Relaxed structures from a DFT study of one Ar atom in hydrogenated amorphous silicon carbonitride (SiCN:H) with 39% H (modelled as Si36N22C28H54)

They can include metastable forms, forms that only their symmetry keeps from distorting, and reference structures, such as a clean host or a free molecule. Many lattices were held, and may come from another functional. Learned potentials proposed many of the starting structures, and made any amorphous part.

A cell of the film with one added Ar (1 Ar, 28 C, 54 H, 22 N and 36 Si atoms), relaxed in r2SCAN+rVV10:
141
Lattice="11.5256 -0.1591 -0.205 -0.1579 11.5632 0.3042 -0.2046 0.3051 11.4798" pbc="T T T"
C 0.502 6.885 0.208
H 10.507 9.026 0.249
H -0.015 3.513 0.318
C 5.89 3.81 0.284
Si 0.407 8.772 0.317
Si 5.945 1.959 0.392
C 5.533 7.571 0.362
H 8.153 1.128 0.53
H 4.896 4.168 0.587
H 1.501 6.599 0.562
H 5.333 6.546 0.711
Si 10.769 5.561 0.778
H 6.625 4.289 0.941
C -0.059 3.995 1.304
N 2.235 2.073 1.555
H 10.66 3.312 1.64
N 5.703 10.346 1.592
N 1.251 9.406 1.723
Si 2.95 9.667 1.713
H 2.577 4.607 1.81
Si 5.617 8.623 1.95
N 5.621 1.463 1.996
H 8.989 6.077 2.055
H 7.866 8.343 2.086
Si 1.537 3.603 2.184
N 9.995 6.193 2.193
H 9.993 9.047 2.181
H 3.606 7.351 2.306
H 4.975 2.162 2.368
N 3.35 11.148 2.591
H 1.474 6.321 2.665
C 3.892 8.338 2.718
Si 2.484 0.869 2.826
H 7.573 5.353 2.824
N 7.106 8.335 2.769
Si 5.084 11.405 2.764
H 0.025 0.494 2.86
H 4.649 4.801 3.08
C 10.47 8.908 3.158
H 6.704 2.752 3.291
Si 0.635 9.724 3.329
H 8.291 0.958 3.425
Si 10.274 7.109 3.636
H 9.052 3.503 3.662
C 0.728 11.594 3.673
H 9.904 9.534 3.844
N 3.331 1.744 4.111
C 1.22 3.931 4.123
Si 1.492 5.822 4.063
C 6.256 2.876 4.276
Si 7.899 5.517 4.27
H 0.722 0.181 4.447
Si 5.254 4.429 4.39
Si 7.612 8.549 4.4
Si 7.637 0.143 4.486
Si 3.134 8.209 4.458
N 1.474 8.766 4.516
C 5.658 11.321 4.487
Si 5.018 1.448 4.647
C 9.045 3.969 4.665
C 8.737 7.107 4.674
N 2.872 6.491 4.87
N 8.217 10.145 4.878
Si 10.988 4.401 5
N 6.323 5.649 4.994
C -0.017 6.415 4.974
Si 2.554 2.989 5.175
N 6.216 8.398 5.356
H 9.071 10.155 5.428
Si 7.666 2.888 5.553
C 4.024 4.074 5.706
H 9.075 7.009 5.714
Si 5.418 9.889 5.729
Si 0.728 7.938 5.894
C 3.754 9.217 5.915
N 7.771 1.144 5.962
H 2.989 9.987 5.991
H 9.985 8.831 6.072
Si 6.042 6.891 6.168
Si 3.363 5.637 6.337
H 2.347 11.412 6.318
C 4.878 1.405 6.43
H 11.29 3.913 6.367
C 10.962 8.824 6.544
H 0.99 1.941 6.921
C 2.04 2.263 6.907
H -0.191 10.009 6.86
Si 3.18 0.76 6.963
Si 5.052 3.177 6.99
N 4.531 6.724 6.985
Si 6.449 0.712 7.066
C 6.89 3.659 7.084
H 7.027 4.738 7.111
H 7.117 6.8 7.19
N 1.875 7.791 7.257
Si 3.592 8.135 7.41
C 6.067 10.462 7.372
N 2.323 5.049 7.611
H 10.808 8.429 7.553
H 6.965 9.887 7.631
H 7.29 3.26 8.017
H 1.358 7.668 8.124
H 1.874 5.734 8.202
Si 2.547 3.466 8.309
N 4.241 3.11 8.525
N 6.34 1.325 8.704
Si 4.918 10.305 8.816
H 9.001 11.314 8.779
C 3.458 11.564 8.898
N 4.155 8.729 8.952
Si 4.639 1.549 9.183
Ar 8.621 8.389 9.23
C 9.053 0.249 9.445
H 9.569 1.215 9.384
H 0.993 8.913 9.464
H -0.137 10.25 9.615
Si 7.274 0.52 9.91
H 9.51 5.386 10.037
C 1.992 3.445 10.14
C 0.737 9.777 10.082
H 0.895 3.441 10.222
Si 2.202 10.931 10.244
C 6.013 10.589 10.317
H 2.32 4.444 10.482
H 9.401 11.194 10.501
H 0.293 6.934 10.615
H 5.863 4.45 10.736
H 2.902 7.282 10.692
Si 3.902 8.382 10.673
H 6.466 9.682 10.718
N 1.645 0.702 10.761
H 0.641 0.683 10.901
C 4.369 1.407 10.99
H 8.427 6.363 11.035
C 9.154 5.546 11.062
N 7.213 1.535 11.315
Si 2.54 2.04 11.345
H 6.298 7.813 11.331
H 8.615 4.637 11.356
C 3.29 9.985 11.417
Si 4.756 11.1 11.565

A cell of the film with one added Ar (1 Ar, 28 C, 54 H, 22 N and 36 Si atoms), relaxed in r2SCAN+rVV10:
141
Lattice="11.5256 -0.1591 -0.205 -0.1579 11.5632 0.3042 -0.2046 0.3051 11.4798" pbc="T T T"
H 11.452 3.324 0.099
C 5.872 3.776 0.238
C 0.592 6.865 0.235
H 10.492 8.924 0.227
Si 5.921 1.924 0.346
C 5.513 7.539 0.345
Si 0.414 8.743 0.307
H 8.073 1.041 0.519
H 4.887 4.142 0.558
Si 10.8 5.577 0.745
H 5.306 6.517 0.699
H 1.572 6.607 0.652
Ar 10.358 0.362 0.873
H 6.622 4.243 0.888
C 11.422 3.825 1.076
N 2.174 2.022 1.536
H 10.601 3.336 1.627
N 5.684 10.319 1.562
N 1.227 9.415 1.717
Si 2.93 9.65 1.697
H 2.544 4.553 1.779
Si 5.598 8.597 1.928
N 5.629 1.436 1.959
H 8.988 6.16 1.962
H 7.851 8.437 2.058
Si 1.493 3.563 2.161
N 9.992 6.196 2.151
H 10.001 9.021 2.152
H 3.583 7.329 2.279
H 5.013 2.148 2.353
H 1.471 6.282 2.649
N 3.342 11.131 2.566
C 3.871 8.312 2.698
N 7.097 8.331 2.741
Si 5.076 11.384 2.735
Si 2.473 0.842 2.817
H 7.566 5.323 2.796
H 4.639 4.775 3.062
C 10.453 8.896 3.142
H 0.024 0.523 3.295
H 6.703 2.726 3.272
Si 0.622 9.705 3.334
H 8.28 0.93 3.405
H 9.038 3.469 3.641
Si 10.262 7.089 3.611
H 9.865 9.523 3.809
C 0.792 11.541 3.807
Si 1.478 5.785 4.044
N 3.335 1.735 4.078
C 1.198 3.894 4.103
Si 7.891 5.488 4.24
C 6.249 2.848 4.254
Si 5.246 4.402 4.371
Si 3.115 8.17 4.438
Si 7.596 8.522 4.375
Si 7.622 0.115 4.464
N 1.454 8.714 4.499
C 5.644 11.294 4.46
Si 5.009 1.425 4.623
C 9.033 3.938 4.643
C 8.724 7.081 4.646
C -0.036 6.378 4.947
N 2.859 6.452 4.852
N 8.2 10.116 4.858
H 0.9 11.543 4.903
Si 10.971 4.366 4.979
N 6.318 5.619 4.976
Si 2.545 2.961 5.149
N 6.197 8.366 5.326
H 9.039 10.125 5.433
Si 7.654 2.859 5.534
C 4.015 4.043 5.686
H 9.062 6.982 5.686
Si 5.401 9.857 5.701
N 7.756 1.114 5.941
Si 0.71 7.892 5.88
C 3.737 9.182 5.892
H 9.992 8.828 5.998
H 2.97 9.949 5.968
Si 6.032 6.863 6.148
H 11.274 3.886 6.348
Si 3.354 5.602 6.319
H 2.354 11.378 6.293
C 4.865 1.375 6.404
C 10.93 8.758 6.536
Si 3.171 0.731 6.938
H 0.976 1.905 6.885
C 2.026 2.229 6.879
H -0.205 9.923 6.943
Si 6.431 0.678 7.041
Si 5.039 3.144 6.972
N 4.52 6.692 6.964
C 6.878 3.627 7.066
H 7.015 4.706 7.096
H 7.108 6.79 7.175
N 1.86 7.751 7.239
C 6.051 10.425 7.345
Si 3.576 8.1 7.388
H 10.691 8.301 7.505
N 2.309 5.014 7.588
H 6.944 9.843 7.609
H 7.279 3.226 7.997
H 1.346 7.639 8.11
H 1.855 5.7 8.175
Si 2.527 3.431 8.286
N 4.22 3.074 8.503
H 8.83 11.295 8.594
N 6.313 1.289 8.677
Si 4.896 10.269 8.786
N 4.134 8.696 8.929
C 3.44 11.527 8.869
Si 4.613 1.512 9.16
H 9.611 1.013 9.34
H 0.946 8.88 9.445
H -0.165 10.23 9.608
C 8.83 11.674 9.623
Si 7.247 0.471 9.869
H 9.65 5.282 10.002
C 1.968 3.414 10.119
C 0.711 9.75 10.062
H 0.871 3.421 10.2
Si 2.182 10.895 10.212
C 5.983 10.547 10.289
H 9.296 10.911 10.256
H 2.304 4.41 10.46
N 1.62 0.67 10.714
H 5.831 4.419 10.689
H 8.842 6.712 10.659
H 0.443 6.887 10.651
H 2.897 7.239 10.66
Si 3.884 8.348 10.65
H 6.444 9.638 10.678
H 0.613 0.657 10.825
C 9.257 5.73 10.923
C 4.336 1.368 10.966
N 7.188 1.5 11.262
Si 2.506 2.001 11.322
H 8.429 5.096 11.259
H 6.28 7.772 11.319
C 3.262 9.95 11.395
Si 4.73 11.063 11.537

A cell of the film with one added Ar (1 Ar, 28 C, 54 H, 22 N and 36 Si atoms), relaxed in r2SCAN+rVV10:
141
Lattice="11.5422 -0.4428 -0.017 -0.4551 11.1188 -0.7802 -0.0184 -0.7588 11.5805" pbc="T T T"
H 0.411 0.948 -0.06
Si 1.498 5.25 0.022
Si 5.456 7.432 -0.039
Si 2.528 2.319 0.079
N 11.326 4.269 0.106
H 2.977 7.931 0.197
Si 4.743 4.525 0.258
H 4.445 0.861 0.364
N 5.618 3.07 0.569
H 6.053 8.655 0.559
H 1.507 6.559 0.733
Si 11.208 2.682 0.82
C 2.809 4.092 0.813
H 3.004 0.026 0.93
H 9.774 2.292 0.923
C 3.539 0.984 0.967
H 10.705 10.466 0.996
Si 7.707 5.465 1.097
C 5.791 5.929 1.065
H 8.416 7.746 1.421
H 1.368 0.023 1.841
Si 6.24 3.111 2.146
H 9.601 6.661 2.079
C 8.521 6.854 2.058
N 7.768 4.002 2.152
H 4.492 9.244 2.169
H 0.103 10.269 2.363
C 0.471 -0.005 2.453
C 0.439 3.161 2.502
Si 2.175 3.848 2.591
H 6.94 9.097 2.568
H 2.884 10.29 2.602
Si 4.045 1.33 2.725
H 9.397 1.075 2.899
N 5.881 1.594 2.916
Si 5.505 5.802 2.959
H -0.163 3.847 3.108
N 5.174 4.115 3.079
H 10.368 4.997 3.147
H 1.216 5.888 3.178
N 6.606 8.496 3.321
Si 0.122 1.567 3.409
N 3.116 2.665 3.433
Si 4.886 8.629 3.449
N 1.989 5.332 3.549
N 4.318 6.988 3.528
N 9.967 1.062 3.747
Si 7.771 7.279 3.726
N 3.566 0.076 3.775
Si 8.121 4.399 3.877
H -0.046 7.569 4.027
H 7.21 10.384 4.011
C 9.897 4.994 4.138
H 10.499 9.673 4.116
C 6.877 5.785 4.287
Si 4.304 3.391 4.435
Si 3.113 6.22 4.516
Si 6.519 1.617 4.581
H 0.846 1.623 4.693
H 10.392 4.206 4.721
N 9.01 7.679 4.836
N 4.252 9.559 4.792
Si 10.389 6.644 4.896
C 7.881 2.912 4.964
C -0.444 10.267 5.031
C 7.579 0.243 5.244
Si 9.056 1.368 5.164
H 9.059 8.593 5.264
H 0.032 9.324 5.308
Si 4.053 0.101 5.412
C 4.075 4.926 5.431
C 4.964 1.887 5.521
H 0.832 -0.173 5.557
N 2.548 7.393 5.728
Si 5.795 5.652 5.865
H 6.36 8.056 5.944
Si 3.941 8.454 6.141
H 11.177 1.634 6.217
H 1.03 4.508 6.197
H 7.233 0.098 6.276
C 5.562 7.463 6.415
H 3.002 0.168 6.457
C 10.218 1.256 6.623
H 7.885 9.715 6.561
C 11.01 6.653 6.669
Si 7.884 3.466 6.778
Si 1.326 6.858 6.931
H 10.722 7.663 7.009
Si 3.286 4.751 7.062
C 1.475 5.032 7.054
Si 10.694 -0.454 7.221
Si 5.177 2.675 7.187
C 8.732 9.872 7.235
N 9.502 3.955 7.271
C 6.296 4.334 7.269
H 7.774 2.141 7.471
H 5.721 7.559 7.492
H 4.46 10.35 7.561
N 3.624 3.199 7.706
H 8.958 8.922 7.732
C 3.737 9.527 7.653
H 2.742 9.961 7.772
Si 9.998 5.529 7.855
H 7.952 6.767 7.892
H 1.417 -0.295 7.978
Si 10.126 2.453 8.029
H 5.7 1.725 8.209
N 4.069 5.817 8.246
C 0.512 -0.028 8.543
N 8.681 6.397 8.498
N 1.816 7.343 8.544
H -0.135 10.262 8.46
N 0.258 2.866 8.629
H 3.972 8.971 8.563
Si 0.799 4.497 8.714
H 8.843 -0.547 8.79
Si 5.521 5.075 8.92
H 1.426 8.177 8.969
H 3.446 0.935 9.332
Si 3.373 3.326 9.409
C 10.902 5.04 9.361
H 6.253 7.339 9.386
Si 0.952 1.505 9.49
Si 2.928 6.334 9.45
H 8.217 2.401 9.721
C 9.312 2.361 9.705
C 2.81 1.665 9.839
C 2.15 4.678 9.893
H -0.234 6.355 9.907
C 6.357 6.393 9.945
N 4.861 3.921 10.102
H 9.628 1.447 10.224
Si 8.174 6.224 10.15
Si 10.006 3.922 10.57
H 3.852 8.236 10.71
H 8.744 7.38 10.901
C 3.688 7.172 10.958
N 8.541 4.767 11.109
C 0.644 1.246 11.359
H 6.102 1.928 11.356
Ar 7.5 -0.664 11.515

A cell of the film with one added Ar (1 Ar, 28 C, 54 H, 22 N and 36 Si atoms), relaxed in r2SCAN+rVV10:
141
Lattice="11.5422 -0.4428 -0.017 -0.4551 11.1188 -0.7802 -0.0184 -0.7588 11.5805" pbc="T T T"
Ar 0.222 9.057 -0.36
Si 5.455 7.425 -0.056
H 0.417 0.934 -0.041
Si 1.502 5.234 0.008
Si 2.536 2.307 0.071
N 11.329 4.256 0.096
Si 4.749 4.517 0.244
H 2.975 7.891 0.189
H 4.457 0.849 0.352
H 6.05 8.659 0.529
N 5.627 3.065 0.56
H 1.52 6.536 0.731
Si 11.216 2.675 0.825
C 2.821 4.083 0.795
H 3.014 0.014 0.916
H 9.784 2.278 0.935
C 3.551 0.972 0.954
Si 7.711 5.463 1.093
C 5.794 5.925 1.053
H 8.419 7.744 1.416
H 11.243 -0.553 1.96
H 1.438 0.197 1.952
Si 6.244 3.109 2.138
N 7.771 4 2.15
H 9.604 6.66 2.075
C 8.523 6.853 2.054
H 4.493 9.236 2.16
C 0.445 3.213 2.504
H 0.268 10.392 2.494
C 0.572 0.12 2.6
Si 2.191 3.86 2.573
H 6.943 9.095 2.559
H 2.886 10.29 2.589
Si 4.054 1.325 2.712
H 9.456 1.211 2.918
N 5.886 1.593 2.905
Si 5.507 5.798 2.949
H -0.148 3.947 3.059
N 5.173 4.112 3.068
H 10.351 5.008 3.139
H 1.231 5.894 3.16
N 6.608 8.492 3.31
N 3.116 2.659 3.414
Si 4.889 8.626 3.441
Si 0.156 1.684 3.508
N 2.005 5.339 3.531
N 4.325 6.986 3.521
Si 7.77 7.277 3.721
N 3.586 0.07 3.764
N 9.992 1.136 3.784
Si 8.117 4.396 3.878
H -0.054 7.572 4.022
H 7.232 10.395 3.952
C 9.891 4.995 4.135
H 10.472 9.708 4.118
C 6.875 5.782 4.28
Si 4.302 3.384 4.423
Si 3.12 6.218 4.507
Si 6.517 1.611 4.572
H 10.395 4.204 4.707
H 0.838 1.817 4.813
N 9.005 7.677 4.836
N 4.253 9.552 4.786
Si 10.384 6.642 4.893
C 7.869 2.911 4.966
C 11.07 9.842 5.02
C 7.578 0.234 5.221
Si 9.043 1.374 5.183
H 9.058 8.595 5.254
H 0.024 9.343 5.282
Si 4.055 0.093 5.403
C 4.075 4.917 5.42
C 4.961 1.878 5.511
H 0.79 -0.13 5.582
N 2.546 7.385 5.715
Si 5.792 5.644 5.858
H 6.355 8.048 5.938
Si 3.937 8.445 6.132
H 7.225 0.044 6.242
H 1.032 4.487 6.179
H 11.145 1.602 6.251
H 2.996 0.159 6.441
C 5.557 7.455 6.409
H 7.856 9.69 6.588
C 10.182 1.233 6.653
C 11.008 6.639 6.661
Si 7.872 3.456 6.777
Si 1.325 6.839 6.914
Si 3.283 4.736 7.049
C 1.472 5.012 7.038
H 10.727 7.648 7.009
Si 10.662 -0.475 7.247
Si 5.172 2.663 7.178
N 9.492 3.937 7.267
C 6.29 4.326 7.262
C 8.708 9.835 7.259
H 7.754 2.131 7.467
H 5.717 7.55 7.486
C 3.727 9.52 7.643
H 4.449 10.343 7.553
N 3.618 3.184 7.694
H 8.941 8.875 7.732
Si 9.995 5.51 7.845
H 2.732 9.954 7.758
H 7.963 6.768 7.889
H 1.384 -0.34 7.998
Si 10.11 2.439 8.042
H 5.693 1.713 8.199
N 4.067 5.801 8.234
N 8.687 6.386 8.494
N 1.817 7.324 8.522
H -0.168 10.245 8.492
C 0.486 -0.057 8.564
N 0.249 2.84 8.628
H 3.961 8.965 8.555
Si 0.796 4.469 8.696
H 8.826 -0.602 8.834
Si 5.518 5.061 8.907
H 1.47 8.188 8.919
H 3.438 0.919 9.32
C 10.9 5.007 9.34
Si 3.369 3.311 9.398
Si 2.924 6.318 9.434
H 6.252 7.323 9.371
Si 0.944 1.483 9.493
H 8.205 2.4 9.731
C 9.299 2.352 9.717
C 2.804 1.649 9.829
C 2.145 4.664 9.876
H -0.221 6.316 9.873
C 6.353 6.377 9.93
N 4.858 3.907 10.088
Si 8.169 6.217 10.142
H 9.61 1.436 10.235
Si 10.006 3.911 10.566
H 3.827 8.221 10.711
C 3.682 7.153 10.946
H 8.711 7.384 10.894
N 8.548 4.767 11.107
C 0.65 1.231 11.37
H 6.104 1.907 11.351

A cell of the film with one added Ar (1 Ar, 28 C, 54 H, 22 N and 36 Si atoms), relaxed in r2SCAN+rVV10:
141
Lattice="11.5422 -0.4428 -0.017 -0.4551 11.1188 -0.7802 -0.0184 -0.7588 11.5805" pbc="T T T"
Si 1.509 5.232 0.008
Si 5.466 7.432 -0.038
Si 2.542 2.316 0.076
N 11.334 4.26 0.1
H 2.986 7.903 0.197
Si 4.755 4.524 0.259
H 4.426 0.812 0.369
N 5.626 3.067 0.574
H 6.06 8.665 0.551
H 1.515 6.541 0.688
Si 11.218 2.675 0.809
C 2.821 4.088 0.81
H 9.787 2.276 0.915
H 2.965 0.036 0.974
C 3.532 0.977 0.979
Si 7.721 5.467 1.107
C 5.803 5.93 1.068
H 8.442 7.747 1.436
H 11.064 -0.409 1.545
H 1.26 -0.115 1.881
Si 6.251 3.114 2.149
H 9.616 6.653 2.1
C 8.537 6.855 2.073
N 7.778 4.003 2.16
H 4.516 9.242 2.173
H -0.378 10.29 2.204
C 0.288 0.031 2.347
Ar 1.538 8.488 2.347
C 0.444 3.172 2.494
Si 2.184 3.848 2.589
H 6.954 9.096 2.576
H 2.985 10.298 2.593
Si 4.058 1.341 2.726
H 9.358 1.185 2.899
N 5.896 1.599 2.918
Si 5.514 5.803 2.963
H -0.16 3.866 3.089
N 5.18 4.117 3.08
H 10.371 5.005 3.176
H 1.186 5.853 3.229
N 6.619 8.497 3.33
Si 0.083 1.576 3.373
N 3.124 2.669 3.435
N 4.329 6.989 3.533
Si 4.9 8.629 3.457
N 1.998 5.326 3.553
N 9.937 1.119 3.738
Si 7.777 7.277 3.739
N 3.592 0.09 3.778
Si 8.122 4.397 3.888
H 7.219 10.388 4.02
H -0.069 7.545 4.081
H 10.489 9.656 4.113
C 9.895 4.984 4.165
C 6.882 5.784 4.292
Si 4.311 3.394 4.438
Si 3.121 6.219 4.519
H 0.841 1.548 4.637
Si 6.523 1.619 4.588
H 10.389 4.19 4.739
N 4.258 9.561 4.794
Si 10.374 6.629 4.937
N 8.997 7.667 4.874
C 7.876 2.916 4.978
C 11.096 9.811 5.005
Si 9.05 1.38 5.175
C 7.581 0.246 5.256
H 9.061 8.59 5.278
H 0.02 9.308 5.305
Si 4.064 0.108 5.416
C 4.085 4.928 5.434
H 0.836 -0.199 5.533
C 4.97 1.892 5.526
N 2.551 7.393 5.73
Si 5.802 5.655 5.87
H 6.364 8.06 5.949
Si 3.944 8.455 6.142
H 11.184 1.639 6.208
H 1.04 4.507 6.192
H 7.23 0.098 6.286
C 5.565 7.466 6.418
H 3.007 0.171 6.455
C 10.229 1.257 6.617
H 7.894 9.727 6.579
C 11.014 6.652 6.696
Si 7.889 3.47 6.789
Si 1.333 6.856 6.936
H 10.728 7.661 7.037
Si 3.294 4.749 7.063
C 1.483 5.029 7.05
Si 10.707 -0.454 7.214
Si 5.188 2.678 7.189
C 8.749 9.878 7.244
N 9.51 3.956 7.278
C 6.305 4.339 7.275
H 7.782 2.144 7.479
H 5.723 7.561 7.496
H 4.456 10.352 7.562
N 3.634 3.197 7.704
H 8.977 8.925 7.733
C 3.735 9.528 7.654
H 2.739 9.957 7.774
Si 10.006 5.526 7.872
H 7.965 6.768 7.905
H 1.436 -0.282 7.953
Si 10.137 2.451 8.029
H 5.711 1.728 8.21
N 4.078 5.815 8.246
H -0.103 10.257 8.437
C 0.533 -0.027 8.526
N 8.691 6.396 8.512
N 1.827 7.337 8.549
N 0.269 2.862 8.623
H 3.974 8.971 8.563
Si 0.809 4.491 8.709
H 8.872 -0.544 8.808
Si 5.53 5.075 8.922
H 1.416 8.156 8.985
H 3.467 0.928 9.329
Si 3.387 3.319 9.406
C 10.915 5.034 9.369
H 6.266 7.338 9.391
Si 0.971 1.503 9.48
Si 2.938 6.324 9.452
H 8.226 2.401 9.715
C 9.319 2.359 9.704
C 2.829 1.656 9.836
C 2.163 4.664 9.883
H -0.22 6.346 9.918
C 6.365 6.39 9.948
N 4.872 3.919 10.102
H 9.631 1.445 10.224
Si 8.181 6.223 10.162
Si 10.014 3.917 10.572
H 3.844 8.226 10.72
H 8.745 7.381 10.915
C 3.696 7.16 10.959
N 8.553 4.766 11.119
C 0.66 1.248 11.346
H 6.103 1.91 11.364
H 0.422 0.188 11.495

A cell of the film with one added Ar (1 Ar, 28 C, 54 H, 22 N and 36 Si atoms), relaxed in r2SCAN+rVV10:
141
Lattice="11.5422 -0.4428 -0.017 -0.4551 11.1188 -0.7802 -0.0184 -0.7588 11.5805" pbc="T T T"
Ar 0.303 9.036 -0.333
Si 5.478 7.433 -0.064
H 0.438 0.942 -0.048
Si 1.525 5.241 0
Si 2.558 2.314 0.062
N -0.19 4.707 0.105
Si 4.771 4.524 0.235
H 3.001 7.898 0.182
H 4.48 0.858 0.342
H 6.073 8.667 0.52
N 5.65 3.073 0.551
H 1.545 6.541 0.725
Si 11.238 2.683 0.817
C 2.843 4.09 0.786
H 3.038 0.021 0.907
C 3.574 0.98 0.944
H 9.805 2.288 0.926
C 5.816 5.933 1.045
Si 7.733 5.472 1.085
H 8.441 7.753 1.408
H 1.454 0.211 1.938
H 11.262 -0.555 1.966
C 8.545 6.862 2.046
Si 6.266 3.118 2.129
N 7.793 4.009 2.141
H 9.625 6.669 2.068
H 4.512 9.242 2.15
C 0.466 3.222 2.496
H 6.959 9.091 2.538
H 0.306 10.407 2.493
C 0.596 0.129 2.597
Si 2.213 3.868 2.564
H 2.907 10.299 2.579
Si 4.076 1.333 2.702
H 9.478 1.22 2.91
N 5.908 1.602 2.896
Si 5.528 5.806 2.941
H -0.126 3.957 3.05
N 5.194 4.12 3.059
H 10.373 5.016 3.133
H 1.252 5.902 3.151
N 6.628 8.5 3.3
N 3.138 2.667 3.405
Si 4.909 8.633 3.432
Si 0.177 1.695 3.501
N 2.026 5.347 3.522
N 4.345 6.993 3.513
Si 7.79 7.285 3.713
N 3.609 0.078 3.754
N 10.014 1.149 3.777
Si 8.138 4.405 3.869
H 7.25 10.401 3.945
H -0.035 7.582 4.014
C 9.912 5.004 4.128
H 10.49 9.718 4.11
C 6.896 5.79 4.272
Si 4.323 3.392 4.414
Si 3.141 6.226 4.498
Si 6.538 1.62 4.563
H 10.415 4.214 4.701
H 0.858 1.83 4.807
N 9.024 7.686 4.829
N 4.274 9.559 4.777
Si 10.404 6.652 4.886
C 7.89 2.919 4.957
C 11.088 9.852 5.012
C 7.599 0.242 5.211
Si 9.064 1.383 5.175
H 9.077 8.604 5.245
H 0.043 9.354 5.272
Si 4.076 0.102 5.394
C 4.096 4.925 5.411
C 4.982 1.886 5.502
H 0.807 -0.119 5.574
N 2.566 7.393 5.707
Si 5.813 5.652 5.85
H 6.376 8.056 5.93
Si 3.958 8.453 6.123
H 7.246 0.056 6.234
H 11.166 1.61 6.244
H 1.052 4.496 6.171
H 3.016 0.167 6.43
C 5.578 7.463 6.4
C 10.202 1.241 6.646
H 7.874 9.699 6.579
C 11.03 6.648 6.653
Si 7.894 3.465 6.768
Si 1.346 6.847 6.906
Si 3.305 4.744 7.041
C 1.493 5.02 7.03
H 10.749 7.656 7.003
Si 10.68 -0.466 7.239
Si 5.194 2.671 7.168
N 9.513 3.946 7.259
C 6.311 4.334 7.253
C 8.725 9.844 7.25
H 7.776 2.14 7.46
H 5.737 7.558 7.478
H 4.471 10.35 7.544
C 3.747 9.528 7.634
N 3.64 3.191 7.685
H 8.958 8.885 7.724
H 2.752 9.964 7.747
Si 10.017 5.519 7.837
H 7.983 6.774 7.88
H 1.402 -0.336 7.992
Si 10.131 2.448 8.034
H 5.715 1.72 8.19
N 4.089 5.808 8.225
N 8.708 6.396 8.485
N 1.84 7.332 8.514
H 3.979 8.974 8.546
H -0.153 10.253 8.486
C 0.504 -0.049 8.558
N 0.27 2.848 8.62
Si 0.817 4.478 8.688
H 8.842 -0.593 8.824
Si 5.54 5.069 8.899
H 1.497 8.199 8.909
H 3.458 0.927 9.31
C 10.922 5.017 9.332
Si 3.39 3.318 9.389
Si 2.946 6.326 9.426
H 6.274 7.331 9.362
Si 0.964 1.491 9.486
H 8.226 2.41 9.724
C 9.32 2.362 9.709
C 2.824 1.657 9.82
C 2.167 4.671 9.868
H -0.199 6.326 9.864
C 6.376 6.385 9.921
N 4.88 3.914 10.079
Si 8.192 6.226 10.134
H 9.63 1.446 10.227
Si 10.029 3.92 10.558
H 3.85 8.228 10.703
C 3.706 7.16 10.938
H 8.737 7.393 10.885
N 8.57 4.777 11.099
H 6.129 1.917 11.342
C 0.672 1.239 11.362
